Relaxed point defects in Cu2ZnSiSe4 (P-421m)

Each is one defect in a periodic cell, named by the atoms that it adds and removes. Nearby atoms may have rearranged, and its site needn't be the most stable one. Unless it was free, the lattice is the bulk crystal's, which may come from another functional.

One interstitial H atom (Cu16HSe32Si8Zn8, charge +1), relaxed in r2SCAN:
65
Lattice="-11.1325 0 0 0 -11.1325 0 -5.5662 -5.5662 10.9417" pbc="T T T"
Cu -2.736 -2.808 0.049
Cu -5.899 -10.685 0.381
Se -9.677 -4.213 1.339
Se -9.706 -9.788 1.368
Se -4.025 -9.721 1.36
Se -7.013 -6.908 1.353
Se -1.425 -6.882 1.362
Se -4.135 -4.228 1.358
Se -7.036 -1.341 1.399
Se -1.426 -1.33 1.381
Si -8.392 -11.127 2.641
Si -2.776 -11.143 2.632
Cu -5.578 -8.373 2.617
Cu -11.147 -8.341 2.646
Si -8.351 -5.561 2.593
Si -2.785 -5.567 2.605
Cu -11.122 -2.8 2.639
Cu -5.556 -2.781 2.649
Se -9.701 -12.495 4.023
Se -4.132 -12.477 4.008
Se -12.565 -9.79 4.01
Se -7.004 -9.798 4.003
Se -9.694 -6.908 3.991
Se -4.132 -6.915 3.992
Se -12.573 -4.221 3.996
Se -7.003 -4.225 3.989
Zn -11.15 -11.153 5.449
Zn -2.802 -8.362 5.434
Zn -8.343 -8.342 5.42
Zn -11.131 -5.565 5.423
Zn -5.567 -5.568 5.427
Zn -8.327 -2.796 5.45
Zn -2.78 -2.792 5.442
Zn -5.575 -11.143 5.458
Se -12.483 -12.58 6.908
Se -6.904 -12.585 6.907
Se -9.769 -9.714 6.887
Se -4.223 -9.702 6.907
Se -12.478 -7.012 6.878
Se -6.895 -7.022 6.878
Se -9.79 -4.131 6.894
Se -4.224 -4.133 6.885
Cu -13.932 -11.144 8.24
Cu -8.34 -11.149 8.237
Si -11.19 -8.432 8.212
Cu -13.961 -5.612 8.195
Cu -8.283 -5.525 8.17
Si -11.113 -13.906 8.29
Si -5.547 -13.921 8.297
Si -5.561 -8.357 8.3
Se -9.653 -7.126 9.424
Se -12.509 -15.264 9.482
Se -6.877 -15.269 9.542
Se -6.909 -9.693 9.545
Se -15.347 -12.592 9.56
Se -9.787 -12.579 9.552
Se -12.47 -9.704 9.553
Se -15.361 -7.017 9.552
H -10.738 -6.252 10.134
Cu -13.906 -13.953 10.931
Cu -8.272 -13.869 10.869
Cu -16.681 -11.123 10.911
Cu -11.126 -11.144 10.928
Cu -13.903 -8.341 10.91
Cu -16.686 -5.571 10.932

One interstitial H atom (Cu16HSe32Si8Zn8, charge -1), loosely relaxed in r2SCAN:
65
Lattice="-11.1325 0 0 0 -11.1325 0 -5.5662 -5.5662 10.9417" pbc="T T T"
Cu -8.403 -8.411 0.005
Cu -2.791 -8.387 0.02
Cu -2.807 -2.801 0.032
Cu -5.577 -0.038 0.024
Cu -0.014 -0.025 0.021
Se -6.991 -7.018 1.34
Se -9.823 -4.204 1.342
Se -9.743 -9.808 1.415
Se -4.144 -9.81 1.393
Se -1.476 -6.942 1.42
Se -4.149 -4.253 1.383
H -6.958 -4.157 1.445
Se -7.047 -1.348 1.401
Se -1.47 -1.346 1.406
Si -7.874 -5.072 2.174
Si -8.371 -11.131 2.643
Si -2.786 -11.119 2.65
Si -2.802 -5.57 2.64
Cu -5.567 -8.377 2.704
Cu -11.177 -2.777 2.705
Cu -5.552 -2.763 2.727
Cu -11.069 -8.265 2.759
Se -4.111 -12.462 4.049
Se -12.567 -9.779 4.032
Se -9.606 -6.82 3.953
Se -9.71 -12.495 4.05
Se -7.047 -9.798 4.057
Se -4.145 -6.924 4.051
Se -12.587 -4.263 4.058
Se -6.945 -4.161 4.179
Zn -8.485 -8.291 5.405
Zn -11.085 -5.71 5.401
Zn -8.393 -13.926 5.537
Zn -11.16 -11.155 5.482
Zn -5.598 -11.152 5.471
Zn -2.799 -8.372 5.486
Zn -5.574 -5.611 5.534
Zn -2.794 -2.811 5.48
Se -12.494 -12.599 6.938
Se -9.812 -9.706 6.925
Se -4.25 -9.716 6.935
Se -6.947 -7.055 6.927
Se -12.489 -7.031 6.931
Se -9.84 -4.171 6.926
Se -6.916 -12.577 6.951
Se -4.223 -4.138 6.955
Cu -8.357 -11.105 8.24
Si -11.135 -13.952 8.325
Si -5.58 -13.935 8.339
Cu -13.936 -11.148 8.262
Si -11.156 -8.379 8.327
Si -5.593 -8.358 8.327
Cu -13.894 -5.573 8.254
Cu -8.373 -5.585 8.251
Se -9.744 -12.625 9.521
Se -15.384 -6.988 9.533
Se -12.471 -15.278 9.591
Se -6.918 -15.286 9.573
Se -15.372 -12.6 9.583
Se -12.478 -9.719 9.576
Se -6.924 -9.698 9.586
Se -9.809 -7.039 9.575
Cu -11.103 -11.255 10.896
Cu -5.627 -11.196 10.939
Cu -14.007 -8.35 10.911

One interstitial H atom (Cu16HSe32Si8Zn8, atomic moments summing to 0.9 μB), loosely relaxed in r2SCAN:
65
Lattice="-11.1325 0 0 0 -11.1325 0 -5.5662 -5.5662 10.9417" pbc="T T T"
Cu -8.39 -8.413 0.005
Cu -2.784 -8.381 0.024
Cu -0.064 -5.622 0
Cu -2.811 -2.797 0.035
Cu -5.575 -0.035 0.029
Cu -0.014 -0.021 0.025
Se -6.98 -7.025 1.337
Se -9.833 -4.187 1.33
Se -9.737 -9.799 1.407
Se -4.144 -9.802 1.391
Se -1.461 -6.943 1.421
H -7.014 -4.208 1.433
Se -4.153 -4.247 1.392
Se -7.036 -1.354 1.409
Se -1.464 -1.348 1.405
Si -7.921 -5.116 2.217
Si -2.793 -5.567 2.649
Si -8.365 -11.13 2.65
Si -2.785 -11.118 2.651
Cu -5.568 -8.381 2.711
Cu -11.178 -2.778 2.713
Cu -5.57 -2.782 2.742
Cu -11.075 -8.288 2.765
Se -9.598 -6.812 3.921
Se -9.71 -12.485 4.046
Se -4.116 -12.465 4.042
Se -12.566 -9.778 4.032
Se -4.136 -6.924 4.044
Se -7.041 -9.794 4.056
Se -12.582 -4.255 4.06
Se -6.958 -4.171 4.177
Zn -8.477 -8.282 5.397
Zn -11.072 -5.701 5.397
Zn -8.395 -13.913 5.535
Zn -5.594 -11.15 5.475
Zn -11.156 -11.146 5.489
Zn -13.924 -8.367 5.491
Zn -5.567 -5.615 5.528
Zn -2.794 -2.804 5.483
Se -12.49 -12.595 6.937
Se -9.801 -9.696 6.92
Se -4.245 -9.712 6.933
Se -6.946 -7.051 6.922
Se -12.478 -7.023 6.925
Se -9.831 -4.171 6.922
Se -4.226 -4.139 6.949
Se -6.916 -12.576 6.951
Cu -8.365 -11.12 8.243
Cu -13.907 -5.582 8.248
Cu -8.369 -5.589 8.25
Si -11.138 -13.957 8.315
Si -5.579 -13.937 8.333
Cu -13.936 -11.15 8.258
Si -11.149 -8.373 8.316
Si -5.597 -8.361 8.317
Se -9.758 -12.627 9.533
Se -15.389 -6.998 9.54
Se -12.472 -15.287 9.58
Se -6.918 -15.284 9.576
Se -15.372 -12.6 9.586
Se -12.479 -9.714 9.571
Se -6.933 -9.697 9.58
Se -9.809 -7.036 9.578
Cu -11.106 -11.228 10.912
Cu -13.984 -8.344 10.924
